Relaxed structures: amorphous Si67La20Zr13 oxide

A learned potential made each cell by melting and quenching, and DFT then relaxed it at 0 K.

A cell of the glass, with its volume free (La6O65Si23Zr5), relaxed in r2SCAN+rVV10:
99
Lattice="10.9973 0 0 0 10.9973 0 0 0 10.9973" pbc="T T T"
O 7.019 5.674 0.44
O 4.516 6.59 0.376
O 2.552 3.219 0.508
O 9.259 7.013 0.574
O 0.612 8.322 0.585
Si 9.511 0.143 0.751
La 3.339 0.018 0.931
O 5.121 3.993 1.003
Si 5.513 5.565 1.077
Si 3.648 7.764 1.114
O 7.943 0.219 1.238
La 0.535 4.042 1.151
Si 10.492 7.532 1.437
La 7.932 3.099 1.598
O 4.477 8.951 1.818
O 10.382 0.071 2.1
O 0.179 6.23 2.076
O 2.712 7.022 2.167
O 5.793 0.923 2.451
O 10.127 2.85 2.466
O 5.482 6.015 2.648
O 10.035 8.649 2.57
O 1.714 10.546 2.702
Si 7.273 0.202 2.762
Si 0.221 9.87 2.981
O 3.556 2.23 3.159
O 1.699 4.317 3.33
O 7.183 4.138 3.503
O 7.166 9.775 3.485
O 8.154 1.33 3.569
Si 4.714 1.189 3.72
Zr 1.506 6.563 3.729
Si 6.486 5.521 3.853
O 1.139 8.557 3.856
O 3.979 10.759 3.895
Zr 10.215 1.772 4.134
Si 2.414 3.047 4.066
O 7.401 6.804 4.078
La 5.109 8.501 4.063
O 10.75 10.6 4.437
O 1.3 1.906 4.474
O 10.501 6.395 4.655
La 8.84 8.37 4.803
O 5.551 1.703 4.948
O 9.576 3.755 4.897
O 3.187 6.316 4.884
Zr 1.992 10.385 4.934
O 5.549 5.152 5.156
O 3.275 3.673 5.302
Si 10.128 5.097 5.546
Si 3.964 5.102 5.617
La 7.174 2.894 5.761
O 3.622 9.072 5.777
O 6.571 8.412 6.004
O 9.371 1.567 6.067
O 0.531 4.791 6.363
O 1 9.204 6.391
O 7.967 10.472 6.354
O 2.87 0.366 6.494
O 8.998 5.633 6.703
Si 6.735 9.613 7.025
Si 3.775 10.136 7.005
Si 9.015 0.46 7.161
O 4.076 5.249 7.207
O 9.768 8.034 7.341
O 5.378 10.526 7.255
Si 10.994 9.179 7.597
O 5.977 2.565 7.69
O 10.244 10.613 7.731
Si 0.458 4.549 7.966
Si 9.422 6.563 8.007
O 10.534 3.285 8.301
O 8.224 1.158 8.399
O 3.196 9.491 8.377
O 7.306 9.305 8.509
O 1.921 4.384 8.584
Si 3.303 5.226 8.603
O 10.767 5.897 8.624
O 2.905 6.768 8.916
O 0.581 8.821 9.054
Zr 6.096 1.437 9.206
O 8.27 6.557 9.153
O 5.166 8.063 9.175
Si 3.555 8.197 9.262
Zr 9.155 2.726 9.625
O 4.194 4.463 9.701
Si 6.288 9.091 9.77
O 5.679 10.507 10.205
O 7.234 2.605 10.348
O 4.499 1.893 10.453
Si 0.448 9.539 10.497
Si 7.92 6.858 10.726
O 9.847 9.939 10.723
O 3.082 8.575 10.786
O 1.43 10.758 10.775
Si 4.015 3.372 10.906
O 7.102 8.245 10.886
O 9.861 1.523 10.996
O 9.432 4.124 10.983

A cell of the glass, with its volume free (La8O66Si23Zr4), relaxed in r2SCAN+rVV10:
101
Lattice="11.3361 0 0 0 11.3361 0 0 0 11.3361" pbc="T T T"
O 7.316 5.408 0.271
Zr 0.494 4.941 0.352
O 10.361 6.285 0.384
O 4.558 9.103 0.361
La 11.289 0.958 0.612
O 8.782 11.057 0.707
O 2.675 1.829 0.773
O 1.806 8.543 1.063
Si 9.364 9.614 1.067
O 10.984 3.259 1.273
O 10.995 9.874 1.307
O 4.513 11.326 1.653
Si 7.568 5.059 1.849
O 8.498 3.728 1.914
Si 4.801 9.684 1.883
Si 3.146 0.843 1.951
Si 1.133 9.617 2.059
O 6.346 9.33 2.226
O 1.848 11.102 2.163
O 6.088 4.714 2.408
O 0.767 5.422 2.371
Si 9.849 3.026 2.465
O 8.935 8.986 2.501
O 8.225 6.325 2.595
O 9.836 1.451 2.733
O 3.808 9.208 3.035
La 10.445 7.204 3.244
O 3.448 1.64 3.351
La 7.938 11.184 3.424
O 0.796 8.996 3.496
O 7.037 1.868 3.579
O 10.401 3.929 3.716
Si 0.577 4.53 3.716
Zr 7.096 7.947 3.707
O 1.624 3.355 3.921
Si 5.551 4.973 3.924
O 4.084 4.254 3.997
O 5.687 6.552 4.226
Si 3.16 2.959 4.262
O 6.978 9.48 4.764
O 6.547 4.142 4.921
O 0.505 5.658 4.865
O 8.973 7.534 4.932
Si 7.056 2.598 4.98
La 2.755 9.461 5.042
O 8.605 2.676 5.626
O 2.358 7.373 5.559
O 1.673 0.361 5.662
O 8.992 10.909 5.67
O 3.211 2.562 5.838
O 6.202 1.713 6.011
Si 1.285 6.363 6.145
O 4.17 0.214 6.502
Si 2.804 1.134 6.509
O 9.426 5.148 6.459
La 10.706 0.803 6.665
Si 8.811 3.75 6.838
Zr 9.35 7.103 6.847
O 2.064 5.127 6.897
O 0.041 7.106 6.894
Si 8.147 10.439 7.001
Si 5.653 0.648 7.08
O 4.878 4.987 7.117
O 6.521 10.616 7.066
O 7.157 6.59 7.317
O 7.333 3.904 7.499
O 2.937 9.246 7.516
O 8.465 8.928 7.551
Si 6.383 5.213 7.679
O 0.197 10.561 7.846
O 9.872 3 7.871
Si 3.392 5.096 7.853
O 8.696 0.193 8.106
O 2.34 1.238 8.076
O 3.445 6.626 8.423
O 5.682 1.31 8.545
Si 3.454 8.183 8.578
Zr 1.838 10.651 8.868
O 3.287 4.013 9.009
O 9.352 6.887 9.2
O 4.92 8.626 9.161
O 6.314 5.343 9.342
La 7.211 7.94 9.373
Si 9.971 3.222 9.52
O 8.552 3.897 9.92
O 2.504 8.612 9.852
O 3.903 11.009 9.871
La 7.663 0.907 10.05
La 3.966 2.148 10.014
O 11.251 4.085 9.955
O 9.965 1.747 10.16
O 0.154 8.126 10.302
Si 4.931 9.876 10.313
O 6.524 10.179 10.271
Si 7.056 4.328 10.416
Si 10.091 7.379 10.532
O 1.148 11.106 10.569
O 6.243 2.975 10.707
Si 1.617 7.839 10.965
O 1.878 6.262 11.084
O 9.075 8.523 11.187

A cell of the glass, with its volume free (La6O65Si23Zr5), relaxed in r2SCAN+rVV10:
99
Lattice="11.2788 0 0 0 11.2788 0 0 0 11.2788" pbc="T T T"
O 6.494 0.254 0.126
O 5.666 2.711 0.2
O 2.727 3.338 0.298
O 6.349 8.433 0.375
La 4.375 6.858 0.469
O 10.575 4.088 0.608
Si 9.722 0.117 1.046
O 10.395 1.604 1.048
Si 10.887 5.642 1.029
O 8.137 3.032 1.081
Si 6.588 2.928 1.522
Si 9.705 3.038 1.5
O 9.479 6.23 1.575
O 10.737 10.375 1.736
Si 6.806 0.188 1.753
O 8.396 0.118 1.938
Si 6.657 8.651 1.921
O 2.016 1.197 2.048
O 0.867 5.636 1.984
O 3.788 5.309 2.255
O 6.311 1.577 2.424
O 6.18 4.222 2.388
O 8.166 8.351 2.41
O 6.202 10.14 2.425
La 1.892 3.739 2.577
O 5.592 7.614 2.65
Si 9.368 7.323 2.747
O 10.788 8.092 2.918
O 9.921 3.308 3.063
Si 4.865 4.656 3.246
Si 11.004 9.685 3.202
Si 1.732 0.541 3.483
O 1.228 10.244 3.533
O 4.109 3.379 3.93
O 0.59 1.524 4.143
O 9.002 6.45 4.054
Si 5.335 7.32 4.239
O 5.323 5.703 4.415
O 10.012 10 4.419
O 2.942 0.609 4.595
O 0.804 4.331 4.684
O 3.937 7.986 4.654
Zr 10.466 2.66 4.956
O 6.578 7.946 5.014
O 9.104 1.294 5.376
O 1.693 6.875 5.364
Si 9.149 5.958 5.55
Zr 4.481 2.511 5.749
O 8.57 4.449 5.757
Si 0.911 5.508 5.761
Si 2.905 7.824 5.9
O 6.36 2.994 5.951
O 10.671 5.998 6.126
Zr 9.512 10.849 6.169
Zr 2.128 0.127 6.443
Si 7.26 8.127 6.475
O 2.499 9.307 6.461
O 4.717 0.724 6.65
O 2.432 2.325 6.592
O 8.507 7.039 6.557
O 7.88 9.591 6.612
O 0.241 11.185 6.552
O 10.801 2.93 6.925
Si 7.448 3.786 6.855
O 4.049 4.132 7.085
O 1.533 4.928 7.15
O 3.616 7.073 7.153
Si 2.506 3.685 7.476
O 6.737 4.979 7.665
O 6.272 7.703 7.651
O 8.317 2.801 7.806
Si 4.635 0.328 8.217
Zr 5.082 6.039 8.177
Si 9.895 3.02 8.278
O 9.411 10.75 8.287
O 2.975 0.184 8.391
O 5.182 10.157 8.606
La 10.113 6.645 8.671
La 3.081 8.974 8.923
O 10.032 4.441 8.981
O 1.111 7.552 8.983
O 2.376 3.348 9.068
O 5.387 1.439 9.166
O 10.324 1.782 9.284
Si 10.292 0.144 9.445
La 7.334 9.481 9.518
O 4.662 7.419 9.608
O 8.598 7.826 9.568
O 0.502 10.937 9.792
O 4.486 4.822 9.896
Si 3.026 4.252 10.296
O 2.209 5.634 10.536
Si 1.394 7.037 10.483
Si 5.31 1.265 10.797
O 9.351 11.03 10.789
La 1.794 1.193 10.942
O 11.186 6.63 11.026
O 3.919 0.561 11.111
O 2.392 8.084 11.208

A cell of the glass, with its volume free (La8O66Si23Zr4), relaxed in r2SCAN+rVV10:
101
Lattice="11.0752 0 0 0 11.0752 0 0 0 11.0752" pbc="T T T"
O 5.419 1.433 0.129
O 6.296 3.986 0.226
O 2.872 0.043 0.3
O 10.215 8.649 0.695
Si 6.25 2.517 0.968
La 10.968 6.248 1.187
O 8.459 5.138 1.265
O 4.29 6.922 1.258
O 7.766 2.064 1.373
O 9.334 11.034 1.354
La 3.276 4.244 1.677
O 6.604 10.457 1.72
Si 10.196 9.743 1.93
O 0.832 4.34 2.037
Si 8.922 1.302 2.195
O 1.805 1.983 2.162
O 5.447 2.887 2.323
O 10.164 2.312 2.427
O 0.522 10.261 2.418
O 7.167 6.928 2.587
Si 0.586 2.868 2.679
O 1.228 7.39 2.681
La 2.642 10.896 2.706
Si 8.172 5.656 2.848
O 4.633 9.192 2.939
Zr 5.285 7.233 2.997
O 9.407 8.904 3.088
Si 5.917 10.208 3.102
O 9.664 5.984 3.331
O 4.592 5.442 3.455
O 8.38 0.8 3.626
O 3.431 3.268 3.849
O 7.293 4.671 3.848
O 5.307 0.408 3.957
Zr 5.444 3.768 4.156
Si 1.434 7.872 4.198
O 6.861 9.466 4.229
O 0.866 3.098 4.343
O 2.17 9.252 4.542
Si 9.543 8.631 4.672
Si 2.375 2.56 4.836
O 2.436 0.965 4.888
O 10.981 7.924 5.008
O 2.157 6.671 5.061
Si 8.597 0.408 5.177
O 5.719 7.32 5.183
O 9.372 4.12 5.431
O 8.319 7.739 5.388
O 9.36 10.072 5.403
Si 6.807 8.482 5.511
Si 5.563 0.713 5.569
La 0.3 5.323 5.6
O 5.113 2.269 5.681
O 9.607 1.469 5.81
O 7.159 0.614 5.883
O 5.234 4.538 6.179
O 2.723 3.262 6.267
Si 9.612 2.917 6.443
La 7.701 5.455 6.535
O 4.738 10.804 6.529
La 2.265 10.453 6.643
La 3.852 6.608 6.827
O 6.619 9.176 6.934
Si 4.242 3.412 7.003
O 0.008 3.142 7.129
O 0.574 0.57 7.526
O 9.893 5.971 7.513
O 8.439 3.136 7.577
O 4.024 8.723 7.63
O 1.396 6.067 7.877
O 6.236 6.414 7.941
Si 5.344 9.667 7.936
O 4.534 2.3 8.136
O 3.651 4.62 8.062
Si 0.394 1.947 8.276
Si 11.02 6.14 8.674
O 1.742 2.447 9.018
O 2.82 10.787 8.958
O 5.402 10.938 8.98
Si 8.675 2.724 9.192
O 10.188 2.122 9.281
O 6.096 8.673 9.326
Zr 2.202 4.397 9.439
Si 6.014 7.066 9.389
O 10.794 7.48 9.6
O 9.109 9.636 9.562
O 7.633 1.683 9.705
O 4.449 6.69 9.748
Zr 3.956 1.341 9.767
O 0.173 4.963 9.788
O 8.503 4.218 9.882
Si 10.413 8.992 10.134
O 0.68 9.901 10.108
Si 2.279 10.062 10.306
O 7.044 6.392 10.47
La 7.237 10.651 10.516
O 3.391 3.306 10.682
O 2.82 8.562 10.699
Si 7.56 4.936 10.978
O 2.317 5.926 11.019
Si 3.455 7.109 10.97

A cell of the glass, with its volume free (La6O65Si23Zr5), relaxed in r2SCAN+rVV10:
99
Lattice="11.3394 0 0 0 11.3394 0 0 0 11.3394" pbc="T T T"
Si 9.38 7.692 0.347
O 3.281 9.239 0.357
Si 6.552 0.941 0.495
O 5.758 2.37 0.584
O 7.798 7.472 0.644
Si 2.053 8.228 0.647
La 10.512 4.003 0.921
O 2.478 6.72 0.99
O 10.303 1.84 1.34
O 8.282 4.091 1.437
O 10.084 7.905 1.774
O 1.199 8.854 1.877
O 6.953 0.394 1.952
La 3.475 5.085 2.058
O 1.242 3.985 2.34
O 10.859 10.778 2.633
O 2.136 11.197 2.577
Si 10.348 1.034 2.728
O 4.628 0.462 2.943
Si 8.246 4.7 2.884
O 9.615 5.645 2.95
Si 0.992 10.09 2.88
Si 9.734 7.248 3.207
O 6.992 5.657 3.303
Si 6.186 0.5 3.403
Si 3.154 0.654 3.527
O 9.031 0.86 3.627
O 0.151 1.795 3.619
O 2.713 2.208 3.56
Si 1.262 2.961 3.598
O 8.22 7.893 3.592
O 4.34 4.294 4.03
O 2.902 6.742 4.046
O 6.386 1.963 4.088
O 8.523 3.613 4.05
Si 7.079 6.914 4.323
O 10.77 7.606 4.341
O 1.112 9.619 4.415
O 5.555 7.469 4.522
O 6.557 10.68 4.456
La 8.91 10.232 4.641
Si 7.37 2.91 4.927
O 0.992 3.741 5.005
O 3.175 0.056 5.056
Si 4.079 6.95 5.147
Zr 1.299 7.764 5.262
O 6.507 4.137 5.546
Si 4.871 4.208 5.528
O 7.822 6.709 5.752
O 3.437 8.158 6.028
O 8.012 2.09 6.179
O 4.412 5.683 6.174
O 1.164 6.112 6.319
Si 0.75 3.011 6.431
Si 2.532 0.446 6.499
O 1.873 1.88 6.496
O 10.124 10.745 6.484
O 10.609 2.362 6.595
O 4.539 3.055 6.637
O 7.729 9.268 6.713
La 5.238 9.701 6.711
Si 7.654 7.67 7.078
O 0.343 8.493 7.095
O 1.467 10.764 7.075
Si 9.152 2.636 7.194
Si 0.023 10.101 7.256
O 3.834 0.342 7.458
O 6.12 7.484 7.528
O 8.903 4.183 7.588
O 0.97 3.94 7.725
Si 1.104 5.554 7.817
O 6.428 0.181 7.993
Zr 5.169 1.723 8.013
O 8.88 7.392 8.122
O 8.849 1.751 8.579
O 11.069 6.052 8.589
O 2.328 6.031 8.716
O 4.241 8.98 8.781
O 10.859 10.082 8.815
La 4.482 6.388 8.875
La 8.401 10.479 8.859
Zr 9.064 5.506 9.072
Zr 11.087 8.075 9.321
O 6.636 3.05 9.523
O 4.263 2.313 9.668
O 7.239 6.123 9.776
Si 8.162 2.486 9.897
O 6.953 8.925 9.941
O 9.163 3.7 10.244
Zr 4.837 9.468 10.529
Si 5.258 3.192 10.605
O 1.13 8.192 10.622
O 9.64 8.872 10.613
Si 6.861 7.444 10.654
O 7.929 1.235 10.915
O 4.698 4.633 10.94
O 9.978 6.391 10.863
O 5.274 7.442 10.994
O 5.7 11.242 10.973

A cell of the glass, with its volume free (La8O68Si24Zr4), relaxed in r2SCAN+rVV10:
104
Lattice="11.403 0 0 0 11.403 0 0 0 11.403" pbc="T T T"
O 8.927 4.457 0.142
O 9.406 0.011 0.222
O 0.471 4.307 0.499
O 10.783 6.781 0.666
Zr 6.019 9.395 0.716
Si 9.343 9.843 0.701
Si 2.702 9.346 0.914
O 1.899 10.705 0.998
La 3.165 1.14 1.116
Zr 1.49 6.013 1.198
O 7.889 9.565 1.323
O 5.878 7.307 1.626
O 2.04 8.037 1.625
O 3.308 5.642 1.7
O 4.189 9.538 1.686
Zr 9.752 5.129 1.802
O 10.509 9.707 1.835
La 10.27 1.375 2.34
O 1.35 1.919 2.494
O 8.169 6.146 2.564
O 9.906 3.493 2.725
O 0.08 5.945 2.901
Si 6.728 6.715 2.889
O 4.367 1.037 3.103
La 3.8 7.65 3.406
Si 10.552 9.528 3.461
O 8.374 1.025 3.644
O 5.696 5.642 3.605
O 9.043 9.113 3.812
O 6.656 8.02 3.925
Si 1.363 2.333 4.047
O 0.115 8.34 4.041
O 10.98 10.955 4.048
O 1.495 3.952 4.183
Si 11.286 6.728 4.286
Si 4.181 1.7 4.532
O 4.79 3.229 4.455
O 11.363 1.778 4.678
Si 7.726 8.965 4.713
Si 5.037 4.764 4.834
O 2.583 1.726 4.926
Si 8.003 0.422 5.044
O 3.531 5.454 4.998
O 9.884 6.493 5.031
O 3.084 8.66 5.048
O 7.125 10.443 5.014
O 1.154 6.318 5.248
Si 2.024 4.917 5.352
Si 11.038 0.424 5.681
O 4.813 1.026 5.883
O 9.369 0.158 5.952
O 8.19 8.307 6.093
O 7.297 1.441 6.16
O 5.87 4.99 6.153
O 0.31 10.545 6.429
Si 9.252 7.071 6.458
La 1.537 8.603 6.577
O 1.881 4.236 6.8
Si 5.893 1.398 7.012
O 10.679 4.441 7.042
O 11.206 1.455 7.057
O 8.301 5.968 7.111
O 10.408 7.904 7.23
La 9.283 2.7 7.394
O 5.886 2.867 7.763
Si 0.63 4.555 7.841
Zr 6.618 5.288 7.988
La 9.599 9.993 8.084
O 3.37 2.385 8.209
O 5.892 7.1 8.209
O 2.23 10.133 8.24
O 5.865 0.393 8.284
O 1.035 6.049 8.3
La 1.637 0.924 8.468
O 4.838 9.416 8.595
O 2.81 7.849 8.689
O 7.55 9.27 8.662
Si 4.633 3.008 8.909
O 8.244 4.139 8.947
Si 6.164 8.533 8.902
O 8.98 1.083 9.135
O 0.514 3.599 9.189
Si 3.345 9.525 9.246
O 4.764 4.569 9.262
Si 1.661 6.997 9.433
O 11.145 11.211 9.631
Si 5.199 0.411 9.786
O 9.495 6.393 9.825
O 0.382 7.901 9.908
O 3.669 11.23 9.87
O 5.064 2.021 10.191
Si 8.442 5.164 10.198
Si 10.052 0.788 10.289
O 6.94 5.747 10.278
O 5.953 8.24 10.542
O 2.259 6.173 10.683
Si 10.408 7.437 10.657
O 1.908 2.225 10.85
Si 0.594 3.135 10.79
O 3.176 8.928 10.806
O 9.62 8.874 10.826
O 10.695 2.119 11.028
La 4.763 6.139 11.041
O 5.975 11.057 10.994
